Relaxed surfaces of Ag2PdO3 (P63cm)

Miller indices refer to the conventional cell with roughly a = 5.5 Å, c = 12.5 Å. A slab's termination, or an adsorbate's site, needn't be the most stable one. Unless it was free, the lattice is the bulk crystal's, which may come from another functional.

A (10-10) slab (24 Ag, 36 O and 12 Pd atoms), relaxed in r2SCAN with the first 24 atoms held:
72
Lattice="5.4541 0 0 0 12.503 0 0 0 26.9956" pbc="T T F"
Ag 0 1.084 11.923
O 2.168 1.118 11.923
Ag 2.032 3.216 11.923
O 1.863 5.268 11.923
Ag 0 7.335 11.923
O 3.286 7.369 11.923
Ag 3.422 9.467 11.923
O 3.591 11.519 11.923
Pd 2.727 -0.001 13.498
O 4.523 5.268 13.536
Pd 2.727 6.251 13.498
O 0.931 11.519 13.536
Ag 4.438 3.216 13.683
Ag 1.016 9.467 13.683
O 4.37 1.118 13.801
O 1.084 7.369 13.801
O 1.643 1.118 14.769
O 3.811 7.369 14.769
Ag 1.711 3.216 14.887
Ag 3.743 9.467 14.887
O 1.796 5.268 15.034
O 3.658 11.519 15.034
Pd 0 -0.001 15.072
Pd 0 6.251 15.072
Ag 2.701 6.094 7.114
Ag 2.753 12.345 7.114
O 4.574 0.9 7.267
O 0.881 7.152 7.267
O 4.493 5.019 7.427
O 0.961 11.271 7.427
Ag 4.484 2.956 7.498
Ag 0.97 9.207 7.498
Pd 5.44 6.165 8.789
Pd 0.014 12.416 8.789
O 1.73 0.99 8.905
O 3.725 7.242 8.905
Ag 1.711 3.047 8.993
O 1.735 5.106 8.953
Ag 3.743 9.299 8.993
O 3.719 11.357 8.953
O 4.389 1.084 10.037
O 1.065 7.336 10.037
Ag 4.464 3.204 10.299
Ag 0.99 9.455 10.299
O 4.491 5.276 10.368
Pd 2.711 6.228 10.355
O 0.963 11.527 10.368
Pd 2.743 12.48 10.355
O 4.515 5.233 16.546
O 0.939 11.484 16.546
Ag 4.606 3.142 16.563
Ag 0.849 9.393 16.563
O 4.854 1.037 16.695
O 0.6 7.288 16.695
Ag 2.653 0.819 16.763
Ag 2.801 7.07 16.763
O 1.629 4.867 17.9
O 3.825 11.119 17.9
Pd 0.026 5.988 18.173
Pd 5.428 12.24 18.173
Ag 1.583 2.894 18.308
Ag 3.871 9.145 18.308
O 1.398 0.939 18.877
O 4.056 7.19 18.877
Ag 4.342 2.637 19.376
O 4.505 4.708 19.401
Pd 2.791 5.705 19.362
Ag 1.112 8.888 19.376
O 0.949 10.959 19.401
Pd 2.663 11.957 19.362
O 4.276 0.559 19.577
O 1.178 6.811 19.577

A (21-30) slab (48 Ag, 72 O and 24 Pd atoms), relaxed in r2SCAN:
144
Lattice="12.503 0 0 0 14.4301 0 0 0 25.1116" pbc="T T F"
O 7.273 0.058 7.137
Ag 7.378 5.319 7.34
O 0.898 0.457 7.585
O 4.947 0.297 7.75
Ag 2.92 0.384 7.837
O 1.234 12.197 7.753
Ag 9.089 0.225 7.982
Pd 6.283 1.673 8.036
O 7.476 7.322 7.987
O 5.339 11.774 7.965
Ag 3.268 11.859 8.034
Pd 12.314 1.964 8.237
O 11.045 0.366 8.299
O 7.391 3.403 8.33
O 11.447 6.963 8.306
Ag 9.488 7.135 8.321
Ag 9.428 3.557 8.577
O 11.423 3.716 8.604
O 5.287 8.677 8.631
Ag 0.907 10.331 8.55
Pd 6.186 13.504 8.585
Pd 12.481 13.468 8.581
O 1.258 8.319 8.673
Ag 3.265 8.617 8.869
O 1.271 3.073 9.021
Ag 6.4 10.352 8.983
O 5.332 5.637 9.067
Ag 3.269 2.852 9.235
O 1.143 5.699 9.271
Ag 3.231 5.733 9.279
O 5.252 2.646 9.412
Pd 6.363 7.316 9.602
O 7.389 12.063 9.672
O 11.542 12.06 9.743
Pd 0.08 7.282 9.807
Ag 9.483 12.112 9.762
Pd 6.374 4.118 10.026
Pd 0.114 4.238 10.136
O 1.187 13.391 10.203
Ag 7.402 0.844 10.314
O 7.377 9 10.295
Ag 1.24 1.201 10.442
Ag 3.239 13.464 10.382
O 5.274 13.471 10.374
Ag 9.495 8.947 10.456
O 11.56 8.897 10.514
O 7.395 5.818 10.63
Ag 9.485 5.772 10.745
O 11.554 5.798 10.914
O 1.127 10.63 11.031
Ag 3.197 10.652 11.115
O 5.259 10.682 11.148
O 7.471 2.876 11.236
Ag 9.597 2.822 11.303
O 11.69 2.814 11.28
O 5.349 7.675 11.433
Pd 0.107 12.309 11.447
Pd 6.382 12.31 11.495
Ag 3.242 7.638 11.556
O 1.141 7.672 11.568
O 5.313 4.23 11.717
O 1.26 4.247 11.845
Ag 3.284 4.227 11.805
O 11.671 14.023 11.94
Ag 9.599 13.986 11.967
Pd 6.388 9.324 12.086
O 7.498 13.9 12.059
Pd 0.114 9.341 12.158
O 5.396 1.349 12.476
Ag 6.393 6.185 12.455
O 7.495 10.944 12.457
Ag 9.59 11.011 12.531
Ag 3.338 1.357 12.581
O 11.648 11.019 12.636
O 1.244 1.425 12.655
Ag 0.141 6.184 12.657
Pd 0.136 3.045 13.025
Pd 6.365 3.027 12.953
Ag 3.348 12.813 13.145
O 1.246 12.898 13.053
O 5.419 12.775 13.172
O 7.512 8.122 13.267
Ag 9.536 8.142 13.307
O 11.565 8.138 13.394
O 7.392 4.697 13.543
Pd 0.13 0.058 13.617
Ag 9.494 4.731 13.555
Pd 6.359 0.06 13.665
O 11.601 4.694 13.678
Ag 3.345 9.547 13.809
O 5.439 9.554 13.831
O 1.219 9.492 13.876
Ag 9.448 1.717 13.996
O 11.51 1.687 13.963
O 7.379 1.739 14.08
O 5.303 6.571 14.198
Ag 3.233 6.597 14.367
O 1.143 6.551 14.482
O 5.308 3.471 14.598
Ag 3.243 3.422 14.656
Ag 7.492 11.168 14.67
Ag 9.491 13.334 14.729
O 11.526 13.328 14.737
O 1.125 3.369 14.817
Ag 1.151 11.525 14.797
O 7.439 13.408 14.909
Pd 6.365 8.131 14.976
Pd 0.122 8.251 15.085
Ag 3.231 0.257 15.35
Pd 6.331 5.087 15.305
O 1.137 0.306 15.439
O 5.29 0.308 15.369
Pd 0.112 5.053 15.51
O 11.504 9.723 15.7
Ag 9.483 6.636 15.833
O 7.395 6.67 15.841
Ag 9.521 9.517 15.876
O 11.583 6.732 16.044
Ag 0.149 2.016 16.129
O 7.523 9.296 16.091
Ag 9.516 3.751 16.242
O 7.509 4.05 16.438
O 11.539 3.692 16.481
O 5.171 8.653 16.508
Ag 3.176 8.811 16.535
Pd 6.23 13.331 16.53
Pd 12.437 13.295 16.527
Ag 7.159 2.038 16.561
Ag 3.236 5.233 16.79
O 5.195 5.406 16.806
O 1.14 8.966 16.782
O 4.794 12.003 16.812
Pd 6.062 10.404 16.875
Ag 9.52 0.509 17.078
O 11.591 0.594 17.147
O 1.225 5.047 17.124
Pd 0.031 10.696 17.075
Ag 2.838 12.143 17.129
Ag 9.172 11.985 17.274
O 7.485 0.172 17.358
O 11.198 12.071 17.362
O 7.15 11.911 17.526
Ag 1.127 7.05 17.772
O 1.022 12.311 17.975

A (11-20) slab (32 Ag, 48 O and 16 Pd atoms), relaxed in r2SCAN with the first 34 atoms held:
96
Lattice="9.4467 0 0 0 12.503 0 0 0 24.7493" pbc="T T F"
Ag 4.723 3.216 10.316
O 4.723 1.118 10.452
Pd 3.149 -0.001 11.011
Pd 6.298 -0.001 11.011
Ag 0 1.084 11.011
Pd 3.149 6.251 11.011
Pd 6.298 6.251 11.011
Ag 0 7.335 11.011
O 4.723 7.369 11.57
Ag 4.723 9.467 11.706
O 1.613 11.519 11.942
O 4.723 11.519 11.875
O 7.834 11.519 11.942
Ag 1.76 9.467 12.027
Ag 7.687 9.467 12.027
O 1.878 7.369 12.095
O 7.569 7.369 12.095
O 2.846 1.118 12.654
O 6.601 1.118 12.654
Ag 2.963 3.216 12.722
Ag 6.483 3.216 12.722
O 3.11 5.268 12.807
O 6.336 5.268 12.807
O 0 5.268 12.874
Ag 0 3.216 13.043
O 0 1.118 13.179
Pd 1.574 -0.001 13.738
Pd 7.872 -0.001 13.738
Ag 4.723 1.084 13.738
Pd 1.574 6.251 13.738
Pd 7.872 6.251 13.738
Ag 4.723 7.335 13.738
O 0 7.369 14.297
Ag 0 9.467 14.433
O 2.75 1.044 7.321
O 6.697 1.044 7.321
Ag 2.915 3.089 7.494
Ag 6.532 3.089 7.494
O 0 5.116 7.536
O 2.997 5.125 7.475
O 6.45 5.125 7.475
O 0 0.969 7.599
Ag 0 3.045 7.653
Ag 4.723 0.788 7.841
Ag 4.723 6.241 8.09
Pd 1.537 6.136 8.319
Pd 7.91 6.136 8.319
Pd 1.52 12.487 8.387
Pd 7.926 12.487 8.387
O 0 7.359 8.739
Ag 0 9.407 9.115
O 3.053 7.268 9.2
O 6.394 7.268 9.2
O 0 11.43 9.218
Ag 2.986 9.379 9.35
Ag 6.46 9.379 9.35
O 3.072 11.46 9.267
O 6.375 11.46 9.267
O 1.899 1.141 9.978
O 7.547 1.141 9.978
Ag 1.71 3.237 10.114
Ag 7.737 3.237 10.114
O 4.723 5.225 10.241
O 1.609 5.301 10.194
O 7.838 5.301 10.194
O 0 11.477 14.509
Ag 3.014 9.488 14.635
Ag 6.433 9.488 14.635
O 3.115 11.552 14.556
O 6.332 11.552 14.556
O 2.824 7.393 14.772
O 6.623 7.393 14.772
Ag 1.737 3.127 15.4
Ag 7.71 3.127 15.4
O 1.67 1.016 15.55
O 7.776 1.016 15.55
O 1.652 5.209 15.482
O 4.723 5.179 15.531
O 7.795 5.209 15.482
Ag 4.723 3.155 15.634
O 4.723 1.108 16.01
Pd 3.203 6.236 16.363
Pd 6.244 6.236 16.363
Pd 3.187 12.388 16.431
Pd 6.26 12.388 16.431
Ag 0 12.492 16.659
Ag 0 7.04 16.908
Ag 4.723 9.297 17.096
O 4.723 7.22 17.15
O 4.723 11.368 17.213
Ag 1.809 9.341 17.255
Ag 7.638 9.341 17.255
O 1.726 11.377 17.274
O 7.721 11.377 17.274
O 1.973 7.295 17.428
O 7.474 7.295 17.428

A (11-21) slab (32 Ag, 48 O and 16 Pd atoms), relaxed in r2SCAN with the first 35 atoms held:
96
Lattice="9.4467 0 0 4.7234 12.797 0 0 0 25.4798" pbc="T T F"
Pd 7.872 5.526 10.918
Pd 11.021 5.526 10.918
Ag 4.723 6.586 11.149
O 1.878 0.161 11.43
O 7.569 0.161 11.43
O 9.447 6.5 11.703
O 4.723 0.049 11.943
Ag 1.76 2.196 11.943
Ag 7.687 2.196 11.943
O 2.846 6.388 12.216
O 6.601 6.388 12.216
Ag 4.723 2.128 12.257
Ag 9.447 8.521 12.283
Pd 7.872 11.634 12.251
Pd 11.021 11.634 12.251
O 1.613 4.183 12.463
O 4.723 4.169 12.529
O 7.834 4.183 12.463
Ag 4.723 12.694 12.482
Ag 6.483 8.452 12.597
Ag 12.41 8.452 12.597
O 9.447 10.489 12.886
O 6.336 10.475 12.951
O 12.557 10.475 12.951
Pd 3.149 4.945 13.583
Pd 6.298 4.945 13.583
Ag 9.447 6.005 13.814
O 7.569 12.376 14.094
O 11.324 12.376 14.094
O 4.723 5.918 14.367
Ag 2.963 1.615 14.608
Ag 6.483 1.615 14.608
O 4.723 12.265 14.607
O 7.569 5.807 14.88
O 11.324 5.807 14.88
O 4.723 4.798 7.808
O 4.723 7.446 7.918
Ag 9.447 6.969 8.498
Pd 3.503 5.993 8.68
Pd 5.944 5.993 8.68
O 2.759 0.556 8.821
O 6.688 0.556 8.821
O 9.447 0.5 9.146
Ag 4.723 9.091 9.16
Ag 4.723 0.209 9.3
Ag 2.891 2.548 9.312
Ag 6.556 2.548 9.312
O 7.53 6.952 9.479
O 11.363 6.952 9.479
Ag 9.447 2.585 9.585
Pd 6.237 12.14 9.671
Pd 12.657 12.14 9.671
O 2.856 4.517 9.824
O 6.591 4.517 9.824
O 9.447 4.685 9.897
Ag 7.63 8.989 9.978
Ag 11.263 8.989 9.978
O 4.723 10.87 10.191
O 7.819 11.008 10.315
O 11.074 11.008 10.315
Ag 9.447 1.575 14.776
Ag 4.723 7.861 14.897
Pd 6.273 11.046 14.883
Pd 12.62 11.046 14.883
O 3.129 3.613 15.099
O 6.318 3.613 15.099
O 9.447 3.58 15.128
Ag 7.727 7.88 15.154
Ag 11.167 7.88 15.154
Ag 9.447 12.338 15.344
O 4.723 9.835 15.369
O 7.807 9.923 15.492
O 11.087 9.923 15.492
Pd 7.879 4.306 16.231
Pd 11.015 4.306 16.231
Ag 4.723 2.492 16.671
O 6.348 11.596 16.884
O 12.546 11.596 16.884
Ag 1.666 0.868 17.047
Ag 7.781 0.868 17.047
O 9.447 5.113 17.157
Ag 4.723 5.165 17.22
O 9.447 11.57 17.315
O 1.851 2.804 17.422
O 7.596 2.804 17.422
O 2.737 5.268 17.488
O 6.71 5.268 17.488
Ag 9.447 7.149 17.487
Pd 7.914 10.34 17.475
Pd 10.98 10.34 17.475
Ag 2.889 7.29 17.697
Ag 6.558 7.29 17.697
Ag 4.723 10.414 17.699
O 9.447 9.166 18.013
O 6.407 9.259 18.175
O 12.487 9.259 18.175

A (10-10) slab (48 Ag, 72 O and 24 Pd atoms), relaxed in r2SCAN:
144
Lattice="10.9081 0 0 0 12.503 0 0 0 28.5701" pbc="T T F"
Ag 8.121 6.027 7.178
Ag 8.237 12.275 7.182
O 10.051 0.862 7.345
O 6.302 7.115 7.343
Ag 9.933 2.91 7.529
O 9.943 4.959 7.497
Ag 6.42 9.164 7.525
O 6.41 11.212 7.489
O 1.734 0.993 8.823
O 3.712 7.243 8.813
O 1.695 5.122 8.905
Pd 10.842 6.071 8.877
Pd 5.418 6.234 8.891
O 3.746 11.374 8.896
Pd 5.509 12.32 8.871
Pd 0.024 12.487 8.899
O 7.199 0.972 8.959
Ag 1.647 3.059 8.971
O 9.144 7.227 8.965
Ag 3.792 9.31 8.955
Ag 7.199 3.04 9.134
O 7.151 5.109 9.108
Ag 9.144 9.294 9.143
O 9.193 11.363 9.119
O 4.398 1.15 9.878
O 1.06 7.406 9.871
Ag 4.407 3.243 10.108
Ag 1.046 9.497 10.116
O 9.825 1.116 10.161
O 6.488 7.353 10.173
Pd 2.779 0.037 10.266
Pd 2.676 6.291 10.266
Pd 8.196 0.027 10.45
Ag 9.885 3.227 10.404
O 4.401 5.285 10.367
Pd 8.133 6.276 10.445
Ag 6.433 9.471 10.41
O 1.049 11.537 10.369
O 9.891 5.308 10.495
O 6.44 11.555 10.495
O 2.245 1.25 11.806
Ag 0.035 7.467 11.816
O 3.235 7.502 11.795
Ag 5.365 1.218 11.851
O 7.558 1.231 11.947
Ag 2.02 3.347 11.881
O 1.844 5.405 11.917
O 8.754 7.488 11.942
Ag 3.475 9.594 11.867
O 3.633 11.653 11.913
Ag 0.094 1.12 12.011
Ag 7.411 3.331 12.027
Ag 8.896 9.588 12.028
O 7.28 5.396 12.059
Ag 5.377 7.352 12.071
O 9.042 11.65 12.061
Pd 2.75 0.152 13.447
O 9.978 5.445 13.509
Pd 2.725 6.411 13.453
Pd 8.188 6.413 13.542
O 0.936 11.684 13.483
Pd 8.151 0.17 13.551
Ag 9.902 3.389 13.608
O 4.527 5.421 13.56
Ag 1.012 9.63 13.595
O 6.372 11.688 13.587
Ag 4.459 3.366 13.688
O 1.087 7.538 13.73
Ag 6.445 9.63 13.692
O 4.394 1.27 13.804
O 9.785 1.298 13.796
O 6.553 7.534 13.865
O 1.628 1.283 14.705
O 7.094 1.286 14.84
O 3.787 7.521 14.766
O 9.305 7.55 14.774
Ag 1.736 3.378 14.878
Ag 3.722 9.618 14.882
Pd 10.901 0.162 15.028
Ag 7.169 3.379 14.975
O 1.809 5.437 14.983
Pd 0.03 6.421 15.019
Ag 9.187 9.64 14.962
O 3.654 11.673 15.01
Pd 5.456 0.16 15.117
O 7.245 5.432 15.087
Pd 5.431 6.404 15.123
O 9.111 11.697 15.061
Ag 2.805 1.1 16.499
Ag 10.193 3.336 16.542
O 10.048 5.399 16.509
Ag 0.77 9.583 16.543
O 0.901 11.647 16.511
O 10.336 1.236 16.628
Ag 8.087 7.372 16.559
O 0.623 7.483 16.623
Ag 4.706 3.343 16.703
O 4.548 5.401 16.657
Ag 2.816 7.469 16.719
Ag 6.161 9.598 16.689
O 6.337 11.657 16.653
Ag 8.146 1.216 16.754
O 4.946 1.251 16.775
O 5.936 7.502 16.764
Pd 0.048 0.025 18.125
O 1.741 5.304 18.075
Pd 10.893 6.278 18.121
O 9.198 11.559 18.076
Ag 1.748 3.219 18.16
O 7.132 5.286 18.202
Ag 9.204 9.479 18.166
O 3.78 11.536 18.203
Pd 5.505 0.04 18.304
Pd 5.402 6.289 18.305
O 1.693 1.101 18.397
O 9.264 7.367 18.409
Ag 7.135 3.245 18.454
Ag 3.774 9.495 18.462
O 7.121 1.155 18.699
O 3.784 7.402 18.692
Ag 9.945 3.043 19.427
Ag 0.982 9.291 19.436
O 9.897 5.111 19.452
O 1.03 11.36 19.462
O 9.945 0.975 19.605
Ag 4.389 3.058 19.615
O 0.982 7.224 19.611
Ag 6.535 9.31 19.599
O 4.435 5.122 19.674
Pd 2.672 6.068 19.699
Pd 8.157 6.235 19.671
O 6.447 7.245 19.747
O 6.486 11.374 19.665
Pd 8.247 12.323 19.693
Pd 2.764 12.486 19.679
O 4.469 0.992 19.757
Ag 1.761 2.912 21.045
Ag 9.157 9.162 21.041
O 1.771 4.96 21.081
O 9.146 11.21 21.073
O 1.879 0.863 21.227
O 9.039 7.114 21.225
Ag 10.853 6.024 21.388
Ag 0.061 12.278 21.392
